Relaxed structures: Im-3m Mo(110) on P212121 BaSiO3(001)

15 cells of Mo(110) on 4 of BaSiO3(001), with [001] along [100]; the film is strained by +0.2% and −3.3% in the plane and +1.1% along its normal. The learned potential PET-MAD placed the film on the substrate, for up to three pairs of terminations. DFT then relaxed up to 6 Å on each side of the interface, with the rest of the substrate held and the rest of the film rigid, and the same atoms of each slab alone.

The interface (Ba24Mo90O72Si24), relaxed in r2SCAN+rVV10:
210
Lattice="-9.1388 0 0 -4.5694 -11.153 0 0 0 43.2" pbc="T T F"
O -10.235 -8.881 6.596
O -5.666 -8.881 6.596
O -10.235 -3.305 6.596
O -5.666 -3.305 6.596
Ba -7.881 -7.36 6.887
Ba -3.311 -7.36 6.887
Ba -7.881 -1.784 6.887
Ba -3.311 -1.784 6.887
O -10.241 -5.999 7.384
O -5.672 -5.999 7.384
O -5.672 -0.422 7.384
O -1.102 -0.422 7.384
Si -9.937 -10.025 7.653
Si -5.368 -10.025 7.653
Si -9.937 -4.449 7.653
Si -5.368 -4.449 7.653
O -12.868 -9.98 8.034
O -8.299 -9.98 8.034
O -8.299 -4.404 8.034
O -3.729 -4.404 8.034
O -10.582 -9.638 9.163
O -6.013 -9.638 9.163
O -10.582 -4.061 9.163
O -6.013 -4.061 9.163
Si -12.206 -9.497 9.482
Si -7.636 -9.497 9.482
Si -7.636 -3.92 9.482
Si -3.067 -3.92 9.482
O -7.934 -7.926 9.671
O -3.364 -7.926 9.671
O -7.934 -2.349 9.671
O -3.364 -2.349 9.671
Ba -10.164 -6.618 10.337
Ba -5.594 -6.618 10.337
Ba -5.594 -1.042 10.337
Ba -1.025 -1.042 10.337
O -12.549 -10.489 10.686
O -7.98 -10.489 10.686
O -7.98 -4.912 10.686
O -3.41 -4.912 10.686
O -10.297 -7.723 12.72
O -5.727 -7.723 12.72
O -5.727 -2.147 12.72
O -1.158 -2.147 12.72
Ba -12.654 -9.397 13.044
Ba -8.085 -9.397 13.044
Ba -8.085 -3.82 13.044
Ba -3.515 -3.82 13.044
O -10.31 -10.706 13.631
O -5.74 -10.706 13.631
O -10.31 -5.129 13.631
O -5.74 -5.129 13.631
Si -10.61 -6.682 13.894
Si -6.04 -6.682 13.894
Si -6.04 -1.105 13.894
Si -1.471 -1.105 13.894
O -7.663 -6.795 14.263
O -3.093 -6.795 14.263
O -7.663 -1.219 14.263
O -3.093 -1.219 14.263
O -9.948 -7.146 15.352
O -5.378 -7.146 15.352
O -5.378 -1.569 15.352
O -0.809 -1.569 15.352
Si -8.325 -7.26 15.721
Si -3.756 -7.26 15.721
Si -8.325 -1.683 15.721
Si -3.756 -1.683 15.721
O -12.595 -8.812 15.984
O -8.025 -8.812 15.984
O -8.025 -3.236 15.984
O -3.456 -3.236 15.984
Ba -10.37 -10.121 16.572
Ba -5.8 -10.121 16.572
Ba -10.37 -4.544 16.572
Ba -5.8 -4.544 16.572
O -8.012 -6.218 16.895
O -3.443 -6.218 16.895
O -8.012 -0.641 16.895
O -3.443 -0.641 16.895
O -10.188 -3.467 18.93
O -5.681 -9.085 18.994
O -5.601 -3.495 18.99
O -10.055 -9.111 19.08
Ba -3.333 -7.469 19.215
Ba -7.903 -7.411 19.198
Ba -7.894 -1.851 19.166
Ba -3.341 -1.874 19.227
O -10.315 -6.09 19.67
O -5.666 -6.123 19.689
O -5.677 -0.562 19.77
O -1.161 -0.541 19.764
Si -9.944 -4.584 20.047
Si -5.391 -10.175 20.127
Si -5.347 -4.614 20.102
Si -9.893 -10.22 20.22
O -12.91 -10.176 20.521
O -8.332 -4.636 20.476
O -3.759 -4.634 20.591
O -8.354 -10.345 20.866
O -10.591 -4.127 21.509
O -10.657 -9.82 21.647
O -6.019 -9.753 21.621
O -6.068 -4.235 21.568
O -7.905 -2.39 21.794
O -7.904 -7.915 21.859
Si -7.684 -3.973 21.86
Si -12.274 -9.622 21.967
O -3.377 -8.039 22
Si -3.052 -4.038 21.985
Si -7.598 -9.471 22.069
O -3.397 -2.475 22.059
Ba -0.99 -1.308 22.528
Ba -5.536 -6.769 22.583
Ba -10.164 -6.744 22.59
Ba -5.639 -1.288 22.578
O -12.67 -10.61 23.176
O -3.237 -5.041 23.227
O -8.138 -4.773 23.169
O -7.809 -10.044 23.573
Mo -8.201 -4.285 25.248
Mo -12.744 -10.972 25.335
Mo -8.193 -8.751 25.462
Mo -2.143 -4.279 25.546
Mo -6.721 -10.981 25.565
Mo -3.611 -6.492 25.616
Mo -9.73 -10.975 25.691
Mo -5.151 -8.75 25.677
Mo -11.241 -8.741 25.665
Mo -9.698 -6.538 25.715
Mo -6.686 -6.543 25.69
Mo -5.183 -4.268 25.655
Mo -9.728 -2.07 25.66
Mo -6.72 -2.084 25.663
Mo -3.646 -2.063 25.688
Mo -8.208 -2.059 27.748
Mo -11.26 -10.988 27.763
Mo -8.2 -10.963 27.769
Mo -5.151 -10.991 27.756
Mo -6.687 -8.771 27.757
Mo -3.632 -8.769 27.755
Mo -9.725 -8.749 27.781
Mo -11.26 -6.499 27.776
Mo -8.201 -6.513 27.766
Mo -5.154 -6.511 27.785
Mo -9.724 -4.276 27.759
Mo -6.689 -4.282 27.767
Mo -3.63 -4.287 27.783
Mo -5.163 -2.061 27.811
Mo -2.114 -2.061 27.782
Mo -12.776 -10.986 30.011
Mo -9.726 -10.977 30.022
Mo -6.677 -10.976 30.013
Mo -11.257 -8.754 30.015
Mo -5.161 -8.753 30.014
Mo -8.206 -8.745 30.017
Mo -9.725 -6.514 30.026
Mo -6.68 -6.516 30.023
Mo -3.634 -6.522 30.021
Mo -8.208 -4.284 30.013
Mo -5.161 -4.291 30.022
Mo -2.115 -4.285 30.016
Mo -9.729 -2.059 30.019
Mo -6.685 -2.056 30.023
Mo -3.634 -2.052 30.026
Mo -11.252 -10.98 32.269
Mo -8.205 -10.98 32.269
Mo -5.159 -10.98 32.269
Mo -9.729 -8.75 32.269
Mo -6.682 -8.75 32.269
Mo -3.636 -8.75 32.269
Mo -11.252 -6.519 32.269
Mo -8.205 -6.519 32.269
Mo -5.159 -6.519 32.269
Mo -9.729 -4.288 32.269
Mo -6.682 -4.288 32.269
Mo -3.636 -4.288 32.269
Mo -8.205 -2.058 32.269
Mo -5.159 -2.058 32.269
Mo -2.113 -2.058 32.269
Mo -12.772 -10.98 34.515
Mo -9.726 -10.98 34.515
Mo -6.68 -10.98 34.515
Mo -11.249 -8.75 34.515
Mo -8.203 -8.75 34.515
Mo -5.156 -8.75 34.515
Mo -9.726 -6.519 34.515
Mo -6.679 -6.519 34.515
Mo -3.633 -6.519 34.515
Mo -8.203 -4.289 34.515
Mo -5.156 -4.289 34.515
Mo -2.11 -4.289 34.515
Mo -9.726 -2.058 34.515
Mo -6.68 -2.058 34.515
Mo -3.633 -2.058 34.515
Mo -11.248 -10.982 36.672
Mo -8.202 -10.982 36.672
Mo -5.155 -10.982 36.672
Mo -9.725 -8.751 36.672
Mo -6.678 -8.751 36.672
Mo -3.632 -8.751 36.672
Mo -11.248 -6.521 36.672
Mo -8.202 -6.521 36.672
Mo -5.155 -6.521 36.672
Mo -9.725 -4.29 36.672
Mo -6.678 -4.29 36.672
Mo -3.632 -4.29 36.672
Mo -8.202 -2.059 36.672
Mo -5.155 -2.059 36.672
Mo -2.109 -2.059 36.672

The strained slab of Im-3m Mo(110) alone (Mo90), relaxed in r2SCAN+rVV10:
90
Lattice="-9.1388 0 0 -4.5694 -11.153 0 0 0 25.6" pbc="T T F"
Mo -12.79 -10.958 7.278
Mo -9.744 -10.958 7.278
Mo -6.697 -10.959 7.278
Mo -11.267 -8.728 7.278
Mo -8.221 -8.728 7.278
Mo -5.175 -8.728 7.278
Mo -9.744 -6.498 7.278
Mo -6.698 -6.497 7.278
Mo -3.651 -6.498 7.278
Mo -8.22 -4.266 7.278
Mo -5.174 -4.267 7.278
Mo -2.128 -4.266 7.278
Mo -9.744 -2.036 7.278
Mo -6.698 -2.037 7.278
Mo -3.651 -2.037 7.278
Mo -11.267 -10.958 9.41
Mo -8.221 -10.958 9.409
Mo -5.174 -10.958 9.41
Mo -9.744 -8.728 9.41
Mo -6.698 -8.728 9.41
Mo -3.651 -8.728 9.41
Mo -11.267 -6.497 9.409
Mo -8.221 -6.497 9.409
Mo -5.174 -6.497 9.409
Mo -9.744 -4.267 9.41
Mo -6.698 -4.267 9.41
Mo -3.651 -4.267 9.41
Mo -8.221 -2.036 9.409
Mo -5.175 -2.036 9.409
Mo -2.128 -2.036 9.409
Mo -12.79 -10.958 11.658
Mo -9.744 -10.958 11.658
Mo -6.697 -10.958 11.658
Mo -11.267 -8.727 11.658
Mo -8.221 -8.727 11.658
Mo -5.175 -8.727 11.658
Mo -9.744 -6.497 11.658
Mo -6.697 -6.497 11.658
Mo -3.651 -6.497 11.658
Mo -8.22 -4.266 11.658
Mo -5.174 -4.266 11.658
Mo -2.128 -4.266 11.658
Mo -9.744 -2.035 11.658
Mo -6.697 -2.035 11.658
Mo -3.651 -2.035 11.658
Mo -11.267 -10.958 13.918
Mo -8.221 -10.958 13.918
Mo -5.175 -10.958 13.918
Mo -9.744 -8.727 13.918
Mo -6.698 -8.727 13.918
Mo -3.651 -8.727 13.918
Mo -11.267 -6.496 13.918
Mo -8.221 -6.496 13.918
Mo -5.175 -6.496 13.918
Mo -9.744 -4.266 13.918
Mo -6.698 -4.266 13.918
Mo -3.652 -4.266 13.918
Mo -8.221 -2.035 13.918
Mo -5.175 -2.035 13.918
Mo -2.128 -2.035 13.918
Mo -12.788 -10.958 16.164
Mo -9.741 -10.958 16.164
Mo -6.695 -10.958 16.164
Mo -11.264 -8.727 16.164
Mo -8.218 -8.727 16.164
Mo -5.172 -8.727 16.164
Mo -9.741 -6.497 16.164
Mo -6.695 -6.497 16.164
Mo -3.649 -6.497 16.164
Mo -8.218 -4.266 16.164
Mo -5.172 -4.266 16.164
Mo -2.126 -4.266 16.164
Mo -9.741 -2.035 16.164
Mo -6.695 -2.035 16.164
Mo -3.649 -2.035 16.164
Mo -11.264 -10.959 18.321
Mo -8.217 -10.959 18.321
Mo -5.171 -10.959 18.321
Mo -9.74 -8.729 18.321
Mo -6.694 -8.729 18.321
Mo -3.648 -8.729 18.321
Mo -11.264 -6.498 18.321
Mo -8.217 -6.498 18.321
Mo -5.171 -6.498 18.321
Mo -9.74 -4.267 18.321
Mo -6.694 -4.267 18.321
Mo -3.648 -4.267 18.321
Mo -8.217 -2.037 18.321
Mo -5.171 -2.037 18.321
Mo -2.125 -2.037 18.321
